Relaxed point defects in SiC (F-43m)

Each is one defect in a periodic cell, named by the atoms that it adds and removes. Nearby atoms may have rearranged, and its site needn't be the most stable one. Unless it was free, the lattice is the bulk crystal's, which may come from another functional.

Mn in place of one Si atom (C36MnSi35, charge -1, atomic moments summing to 3.5 μB), relaxed in r2SCAN:
72
Lattice="0 -4.3563 8.7126 8.7126 0 4.3563 -4.3563 8.7126 0" pbc="T T T"
C 1.174 1.168 1.119
C -1.093 3.274 1.091
Si 2.187 0.005 2.164
Si 0.01 2.184 2.162
Si -2.18 4.357 2.18
Si 0.001 6.534 2.182
C -1.087 1.091 3.247
C 1.09 -1.091 3.253
C 3.278 1.092 3.272
C 1.093 3.277 3.27
C -1.093 5.444 3.269
C 3.257 5.449 3.271
C 1.082 7.619 3.272
Si 0.002 0.005 4.338
Si -2.173 2.174 4.35
Si 4.36 0.003 4.36
Si 2.181 2.183 4.351
Si 6.519 2.199 4.352
Si -0.004 4.35 4.354
Si 4.348 4.371 4.358
Si -2.184 6.535 4.357
Si 2.161 6.523 4.369
C 3.267 -1.089 5.444
C 1.095 1.088 5.435
C 5.439 1.098 5.448
C -1.081 3.257 5.432
C 3.265 3.273 5.448
C 1.068 5.424 5.445
C -3.267 5.444 5.456
C 5.448 5.44 5.45
C 3.184 7.542 5.488
Si -0.008 -2.17 6.544
Si 2.181 0.003 6.532
Si 6.53 -0.01 6.519
Si 0.001 2.169 6.531
Si 4.355 2.183 6.536
Si -2.173 4.341 6.544
Si 2.172 4.355 6.538
Si 0.001 6.53 6.534
Si 4.342 6.528 6.525
C 1.103 -1.087 7.62
C 5.432 -1.09 7.63
C -1.065 1.064 7.625
C 3.265 1.095 7.624
C -3.179 3.187 7.589
C 1.087 3.259 7.627
C 5.444 3.268 7.629
C -1.084 5.444 7.62
C 3.265 5.43 7.639
Mn 0.001 -4.353 8.711
Si 2.198 -2.168 8.711
Si 6.533 -2.176 8.712
Si 0.012 -0.01 8.713
Si 4.361 0.007 8.712
Si -2.163 2.159 8.708
Si 2.181 2.18 8.723
Si -0.003 4.354 8.71
Si 4.355 4.352 8.73
C 5.435 -3.266 9.794
C 3.283 -1.068 9.8
C 7.627 -1.077 9.783
C 1.091 1.086 9.806
C 5.451 1.089 9.791
C -1.081 3.256 9.8
C 3.266 3.264 9.822
Si 4.358 -2.165 10.89
Si 2.186 0.003 10.893
Si 6.538 0.003 10.888
Si 4.368 2.172 10.907
Si 2.171 4.369 10.909
C 7.543 -3.177 11.945
C 5.426 -1.061 11.981

Mn in place of one Si atom (C36MnSi35, charge -3, atomic moments summing to 2.8 μB), loosely relaxed in r2SCAN:
72
Lattice="0 -4.3563 8.7126 8.7126 0 4.3563 -4.3563 8.7126 0" pbc="T T T"
C -1.09 3.271 1.094
C 1.181 1.185 1.163
Si 2.172 0.013 2.16
Si 0.024 2.178 2.171
Si -2.184 4.358 2.176
Si 2.182 4.354 2.181
Si -0.004 6.536 2.175
C 1.093 -1.087 3.265
C -1.086 1.095 3.263
C 3.28 1.087 3.281
C 1.091 3.283 3.279
C -1.092 5.442 3.267
C 3.257 5.447 3.266
C 1.072 7.617 3.265
Si 0.004 0.002 4.346
Si 4.364 0.002 4.364
Si -2.177 2.176 4.358
Si 2.178 2.182 4.35
Si 6.531 2.18 4.356
Si 0.003 4.353 4.358
Si 4.352 4.369 4.356
Si -2.187 6.536 4.354
Si 2.169 6.542 4.361
C 3.27 -1.093 5.447
C 1.093 1.087 5.439
C -1.078 3.266 5.431
C -3.266 5.441 5.443
C 1.073 5.434 5.439
C 5.444 5.443 5.446
C 5.438 1.096 5.454
C 3.264 3.272 5.451
C 3.164 7.564 5.495
Si 2.175 -0.001 6.535
Si 6.532 -0.002 6.528
Si 0.001 2.174 6.532
Si 4.356 2.182 6.539
Si -2.187 4.343 6.549
Si 2.17 4.364 6.535
Si 0.01 6.533 6.54
Si 4.352 6.558 6.512
Si 0.005 -2.196 6.558
C -3.178 3.174 7.536
C 1.102 -1.091 7.622
C 5.436 -1.083 7.633
C -1.073 1.071 7.625
C 3.267 1.088 7.626
C 1.09 3.262 7.622
C 5.445 3.267 7.628
C -1.082 5.446 7.617
C 3.27 5.444 7.626
Si 2.177 -2.187 8.722
Si 6.531 -2.175 8.711
Si 0.01 -0.009 8.709
Si 4.366 0.002 8.718
Si -2.187 2.185 8.697
Si 2.173 2.175 8.715
Mn -4.337 4.357 8.716
Si -0.002 4.359 8.705
Si 4.357 4.357 8.721
C 5.439 -3.27 9.793
C 3.284 -1.072 9.801
C 7.63 -1.089 9.797
C 1.089 1.082 9.804
C 5.447 1.079 9.788
C -1.08 3.264 9.796
C 3.264 3.26 9.804
Si 4.36 -2.173 10.893
Si 6.534 -0.001 10.892
Si 4.376 2.18 10.901
Si 2.171 4.356 10.903
C 7.536 -3.21 11.936
C 5.434 -1.073 11.986

Mn in place of one Si atom (C36MnSi35, charge -2, atomic moments summing to 4.1 μB), relaxed in r2SCAN:
72
Lattice="0 -4.3563 8.7126 8.7126 0 4.3563 -4.3563 8.7126 0" pbc="T T T"
C -1.087 3.267 1.092
C 1.188 1.179 1.182
Si 2.181 0.02 2.177
Si 0.027 2.177 2.172
Si -2.176 4.357 2.172
Si 2.186 4.364 2.187
Si 0.001 6.54 2.18
C 1.095 -1.09 3.265
C -1.084 1.097 3.255
C 3.291 1.091 3.289
C 1.096 3.29 3.283
C -1.09 5.447 3.266
C 3.261 5.456 3.273
C 1.089 7.622 3.27
Si 0.002 0.008 4.337
Si 6.539 2.181 4.336
Si 4.372 0.004 4.365
Si -2.17 2.172 4.351
Si 2.186 2.186 4.354
Si 0.001 4.357 4.358
Si 4.351 4.376 4.358
Si -2.184 6.534 4.356
Si 2.177 6.54 4.382
C 3.269 -1.091 5.444
C 1.096 1.088 5.437
C -1.074 3.262 5.425
C -3.265 5.443 5.445
C 5.452 1.094 5.452
C 3.268 3.275 5.453
C 1.067 5.429 5.452
C 5.447 5.447 5.452
C 3.176 7.531 5.539
Si -0.02 -2.181 6.532
Si 4.351 -2.184 6.541
Si 2.176 -0.005 6.534
Si 6.541 -0.018 6.532
Si -0.002 2.171 6.529
Si 4.363 2.18 6.534
Si -2.185 4.332 6.536
Si 2.173 4.359 6.543
Si 4.337 6.537 6.536
C -3.175 3.171 7.534
C 1.097 -1.097 7.618
C 5.424 -1.09 7.632
C -1.068 1.064 7.623
C 3.264 1.091 7.619
C 1.082 3.259 7.625
C 5.448 3.267 7.626
C -1.099 5.439 7.618
C 3.268 5.423 7.647
Mn 0 -4.352 8.712
Si 2.179 -2.183 8.731
Si 6.527 -2.178 8.711
Si 0.009 -0.014 8.71
Si 4.358 0.001 8.712
Si -2.179 2.177 8.694
Si 2.179 2.178 8.718
Si 4.355 4.348 8.729
Si -0.017 4.355 8.706
C 5.419 -3.271 9.783
C 3.278 -1.064 9.804
C 7.626 -1.071 9.774
C 1.089 1.086 9.804
C 5.445 1.078 9.778
C -1.09 3.261 9.803
C 3.262 3.257 9.809
Si 4.357 -2.168 10.891
Si 6.535 0.002 10.881
Si 4.376 2.179 10.896
Si 2.177 4.377 10.894
C 7.527 -3.173 11.884
C 5.428 -1.061 11.982

Mn in place of one Si atom (C36MnSi35, atomic moments summing to 2.8 μB), relaxed in r2SCAN:
72
Lattice="0 -4.3563 8.7126 8.7126 0 4.3563 -4.3563 8.7126 0" pbc="T T T"
C 1.115 1.12 1.128
C -1.091 3.267 1.091
Si 2.185 -0.011 2.189
Si -0.012 2.18 2.191
Si -2.18 4.36 2.178
Si 2.181 4.359 2.18
Si 0.003 6.532 2.175
C 1.092 -1.09 3.273
C -1.096 1.091 3.273
C 3.272 1.089 3.273
C 1.096 3.272 3.269
C -1.086 5.447 3.263
C 3.27 5.453 3.269
C 1.089 7.621 3.266
Si 0.005 4.357 4.348
Si 0 0.004 4.355
Si 4.361 -0.001 4.361
Si -2.177 2.181 4.359
Si 2.18 2.181 4.358
Si 6.53 2.177 4.369
Si 4.355 4.363 4.36
Si -2.172 6.535 4.354
Si 2.175 6.538 4.362
Mn 4.357 8.695 4.359
C 3.271 -1.092 5.444
C 1.092 1.087 5.443
C -1.073 3.268 5.428
C 3.268 3.27 5.447
C -3.259 5.446 5.435
C 1.09 5.444 5.446
C 5.444 5.455 5.447
C 5.441 1.089 5.453
C 3.211 7.607 5.52
Si 0.014 -2.176 6.518
Si 4.36 -2.176 6.538
Si 2.182 0.001 6.531
Si 0.002 2.18 6.528
Si 4.354 2.181 6.537
Si -2.161 4.359 6.51
Si 2.178 4.358 6.536
Si 6.517 0.002 6.559
Si 4.354 6.536 6.55
C 1.092 -1.092 7.617
C 5.426 -1.089 7.641
C -1.085 1.084 7.621
C 3.264 1.089 7.622
C -3.212 3.253 7.551
C 1.086 3.266 7.622
C 5.445 3.267 7.623
C -1.087 5.444 7.616
C 3.265 5.438 7.633
Si 2.183 -2.179 8.701
Si 6.53 -2.176 8.714
Si 0.003 -0.005 8.712
Si 4.347 -0.002 8.717
Si -2.174 2.182 8.711
Si 2.176 2.177 8.708
Si -0.002 4.356 8.708
Si 4.359 4.354 8.714
C 5.44 -3.268 9.802
C 3.266 -1.087 9.807
C 7.622 -1.084 9.795
C 1.09 1.086 9.8
C 5.444 1.084 9.8
C -1.087 3.266 9.802
C 3.265 3.262 9.795
Si 4.356 -2.178 10.894
Si 6.535 0 10.89
Si 4.357 2.178 10.879
Si 2.174 4.344 10.88
C 7.601 -3.237 11.937
C 5.442 -1.085 11.982
